Relaxed crystal structures

Zn4Ti5GeO16 (Cm), relaxed in r2SCANh:
{"group": "Cm", "cell": {"a": 10.195, "b": 5.882, "c": 9.305, "beta": 90.09}, "sites": [["Zn", "2a", 0, 0, 0], ["Zn", "2a", 0.0003, 0, 0.3899], ["Zn", "2a", 0.3367, 0, 0.887], ["Zn", "2a", 0.3389, 0, 0.5021], ["Ti", "2a", 0.505, 0, 0.213], ["Ti", "4b", 0.0955, 0.2584, 0.7133], ["Ti", "4b", 0.2487, 0.2562, 0.2153], ["Ge", "2a", 0.8406, 0, 0.7184], ["O", "2a", 0.0016, 0, 0.6055], ["O", "2a", 0.1522, 0, 0.8351], ["O", "2a", 0.1854, 0, 0.3379], ["O", "2a", 0.3341, 0, 0.1028], ["O", "2a", 0.5099, 0, 0.617], ["O", "2a", 0.6672, 0, 0.322], ["O", "2a", 0.6734, 0, 0.8233], ["O", "2a", 0.8295, 0, 0.116], ["O", "4b", 0.0865, 0.2565, 0.1141], ["O", "4b", 0.2564, 0.2651, 0.6159], ["O", "4b", 0.4093, 0.223, 0.3362], ["O", "4b", 0.425, 0.2818, 0.8341]]}

Zn4ThTi5O16 (Cm), relaxed in r2SCANh:
{"group": "Cm", "cell": {"a": 10.816, "b": 5.995, "c": 9.218, "beta": 92.35}, "sites": [["Zn", "2a", 0, 0, 0], ["Zn", "2a", 0.0082, 0, 0.3889], ["Zn", "2a", 0.3108, 0, 0.5102], ["Zn", "2a", 0.3376, 0, 0.8856], ["Th", "2a", 0.5061, 0, 0.2171], ["Ti", "2a", 0.8289, 0, 0.6502], ["Ti", "4b", 0.0898, 0.2562, 0.6882], ["Ti", "4b", 0.2535, 0.2561, 0.1651], ["O", "2a", 0, 0, 0.7828], ["O", "2a", 0.136, 0, 0.56], ["O", "2a", 0.1868, 0, 0.0436], ["O", "2a", 0.3182, 0, 0.2945], ["O", "2a", 0.5099, 0, 0.7787], ["O", "2a", 0.6593, 0, 0.5682], ["O", "2a", 0.6749, 0, 0.0703], ["O", "2a", 0.8436, 0, 0.2698], ["O", "4b", 0.1202, 0.2212, 0.2856], ["O", "4b", 0.2454, 0.2559, 0.7705], ["O", "4b", 0.402, 0.2332, 0.0467], ["O", "4b", 0.414, 0.2726, 0.5524]]}

PbZn4Ti5O16 (Cm), relaxed in r2SCANh:
{"group": "Cm", "cell": {"a": 10.499, "b": 5.94, "c": 9.338, "beta": 90.27}, "sites": [["Pb", "2a", 0, 0, 0], ["Zn", "2a", 0.1698, 0, 0.2946], ["Zn", "2a", 0.1733, 0, 0.6708], ["Zn", "2a", 0.4942, 0, 0.1811], ["Zn", "2a", 0.5008, 0, 0.7865], ["Ti", "2a", 0.6749, 0, 0.5053], ["Ti", "4b", 0.2514, 0.2591, 0.0052], ["Ti", "4b", 0.4172, 0.2564, 0.5036], ["O", "2a", 0.1784, 0, 0.886], ["O", "2a", 0.3124, 0, 0.1293], ["O", "2a", 0.3548, 0, 0.6217], ["O", "2a", 0.5016, 0, 0.395], ["O", "2a", 0.6677, 0, 0.9062], ["O", "2a", 0.8183, 0, 0.1168], ["O", "2a", 0.8361, 0, 0.6097], ["O", "2a", 0.9955, 0, 0.4043], ["O", "4b", 0.0763, 0.2752, 0.6243], ["O", "4b", 0.0964, 0.2341, 0.1344], ["O", "4b", 0.2545, 0.2574, 0.4081], ["O", "4b", 0.4019, 0.2386, 0.8972]]}

Zn4Ti5SiO16 (Cm), relaxed in r2SCANh:
{"group": "Cm", "cell": {"a": 10.082, "b": 5.861, "c": 9.279, "beta": 90.01}, "sites": [["Zn", "2a", 0, 0, 0], ["Zn", "2a", 0.0013, 0, 0.6034], ["Zn", "2a", 0.3431, 0, 0.11], ["Zn", "2a", 0.3452, 0, 0.4906], ["Ti", "2a", 0.5064, 0, 0.818], ["Ti", "4b", 0.1031, 0.258, 0.3181], ["Ti", "4b", 0.2505, 0.2559, 0.8214], ["Si", "2a", 0.8464, 0, 0.3259], ["O", "2a", 0.0001, 0, 0.2156], ["O", "2a", 0.1588, 0, 0.4388], ["O", "2a", 0.1866, 0, 0.9461], ["O", "2a", 0.3361, 0, 0.7074], ["O", "2a", 0.5156, 0, 0.2236], ["O", "2a", 0.6687, 0, 0.9288], ["O", "2a", 0.6873, 0, 0.4263], ["O", "2a", 0.832, 0, 0.7223], ["O", "4b", 0.0883, 0.2564, 0.7181], ["O", "4b", 0.2669, 0.2762, 0.2245], ["O", "4b", 0.4114, 0.2223, 0.9429], ["O", "4b", 0.4259, 0.2894, 0.4354]]}

Zn4ZrTi5O16 (Cm), relaxed in r2SCANh:
{"group": "Cm", "cell": {"a": 10.434, "b": 5.941, "c": 9.309, "beta": 90.26}, "sites": [["Zn", "2a", 0, 0, 0], ["Zn", "2a", 0.0002, 0, 0.3794], ["Zn", "2a", 0.3245, 0, 0.4927], ["Zn", "2a", 0.3275, 0, 0.8842], ["Zr", "2a", 0.8258, 0, 0.6687], ["Ti", "2a", 0.5034, 0, 0.1684], ["Ti", "4b", 0.079, 0.2578, 0.6693], ["Ti", "4b", 0.2463, 0.2567, 0.1682], ["O", "2a", 0.1414, 0, 0.544], ["O", "2a", 0.1824, 0, 0.0491], ["O", "2a", 0.3312, 0, 0.2778], ["O", "2a", 0.4973, 0, 0.7687], ["O", "2a", 0.6523, 0, 0.5606], ["O", "2a", 0.6643, 0, 0.062], ["O", "2a", 0.8257, 0, 0.2683], ["O", "2a", 0.9988, 0, 0.7832], ["O", "4b", 0.0842, 0.2576, 0.2652], ["O", "4b", 0.2328, 0.2435, 0.7714], ["O", "4b", 0.4043, 0.2246, 0.0475], ["O", "4b", 0.4237, 0.2685, 0.5417]]}

Zn4HfTi5O16 (Cm), relaxed in r2SCANh:
{"group": "Cm", "cell": {"a": 10.407, "b": 5.94, "c": 9.318, "beta": 90.28}, "sites": [["Zn", "2a", 0, 0, 0], ["Zn", "2a", 0.0006, 0, 0.3798], ["Zn", "2a", 0.3254, 0, 0.4929], ["Zn", "2a", 0.3282, 0, 0.8844], ["Hf", "2a", 0.827, 0, 0.6683], ["Ti", "2a", 0.5036, 0, 0.169], ["Ti", "4b", 0.0803, 0.2579, 0.6699], ["Ti", "4b", 0.2467, 0.2567, 0.1684], ["O", "2a", 0.142, 0, 0.5448], ["O", "2a", 0.1826, 0, 0.0495], ["O", "2a", 0.3317, 0, 0.2781], ["O", "2a", 0.4984, 0, 0.7686], ["O", "2a", 0.6539, 0, 0.5608], ["O", "2a", 0.6647, 0, 0.0624], ["O", "2a", 0.8264, 0, 0.2684], ["O", "2a", 0.9984, 0, 0.7832], ["O", "4b", 0.0847, 0.2576, 0.2659], ["O", "4b", 0.2345, 0.2447, 0.7716], ["O", "4b", 0.4049, 0.2244, 0.0479], ["O", "4b", 0.4236, 0.2692, 0.5424]]}

Zn4Ti5SnO16 (Cm), relaxed in r2SCANh:
{"group": "Cm", "cell": {"a": 10.38, "b": 5.927, "c": 9.328, "beta": 90.02}, "sites": [["Zn", "2a", 0, 0, 0], ["Zn", "2a", 0.0006, 0, 0.6196], ["Zn", "2a", 0.3271, 0, 0.1132], ["Zn", "2a", 0.3315, 0, 0.5044], ["Ti", "2a", 0.5038, 0, 0.7893], ["Ti", "4b", 0.0846, 0.2585, 0.2896], ["Ti", "4b", 0.2469, 0.2566, 0.7886], ["Sn", "2a", 0.8316, 0, 0.2877], ["O", "2a", 0.0022, 0, 0.4033], ["O", "2a", 0.1441, 0, 0.1658], ["O", "2a", 0.1836, 0, 0.6694], ["O", "2a", 0.332, 0, 0.8987], ["O", "2a", 0.501, 0, 0.3872], ["O", "2a", 0.6564, 0, 0.1784], ["O", "2a", 0.6653, 0, 0.6827], ["O", "2a", 0.8266, 0, 0.8882], ["O", "4b", 0.0848, 0.2572, 0.8865], ["O", "4b", 0.2393, 0.2479, 0.3925], ["O", "4b", 0.4062, 0.224, 0.6681], ["O", "4b", 0.4246, 0.2707, 0.1627]]}

Zn4Ti5SnO16 (P1), no spin, relaxed in r2SCANh:
{"group": "P1", "cell": {"a": 5.929, "b": 5.981, "c": 9.342, "alpha": 89.9, "beta": 90.14, "gamma": 119.71}, "sites": [["O", "1a", 0.9993, 0.9985, 0.0677], ["O", "1a", 0.0086, 0.0161, 0.5621], ["O", "1a", 0.6634, 0.3244, 0.7863], ["O", "1a", 0.333, 0.6646, 0.2815], ["O", "1a", 0.8348, 0.6748, 0.2724], ["O", "1a", 0.1781, 0.8495, 0.7757], ["O", "1a", 0.3251, 0.1567, 0.2709], ["O", "1a", 0.1655, 0.3267, 0.7708], ["O", "1a", 0.8407, 0.1635, 0.2712], ["O", "1a", 0.6749, 0.8513, 0.7763], ["O", "1a", 0.52, 0.0402, 0.5495], ["O", "1a", 0.4783, 0.5116, 0.0507], ["O", "1a", 0.9695, 0.48, 0.5469], ["O", "1a", 0.4842, 0.9621, 0.0523], ["O", "1a", 0.5106, 0.4799, 0.5462], ["O", "1a", 0.0325, 0.5196, 0.0505], ["Ti", "1a", 0.1405, 0.8136, 0.171], ["Ti", "1a", 0.3236, 0.156, 0.671], ["Ti", "1a", 0.1836, 0.3215, 0.1731], ["Ti", "1a", 0.8444, 0.1632, 0.6753], ["Ti", "1a", 0.6757, 0.8572, 0.1742], ["Zn", "1a", 0.6627, 0.3267, 0.0016], ["Zn", "1a", 0.3374, 0.6746, 0.4959], ["Zn", "1a", 0.6662, 0.3296, 0.3848], ["Zn", "1a", 0.3353, 0.6661, 0.888], ["Sn", "1a", 0.8321, 0.6658, 0.6713]]}
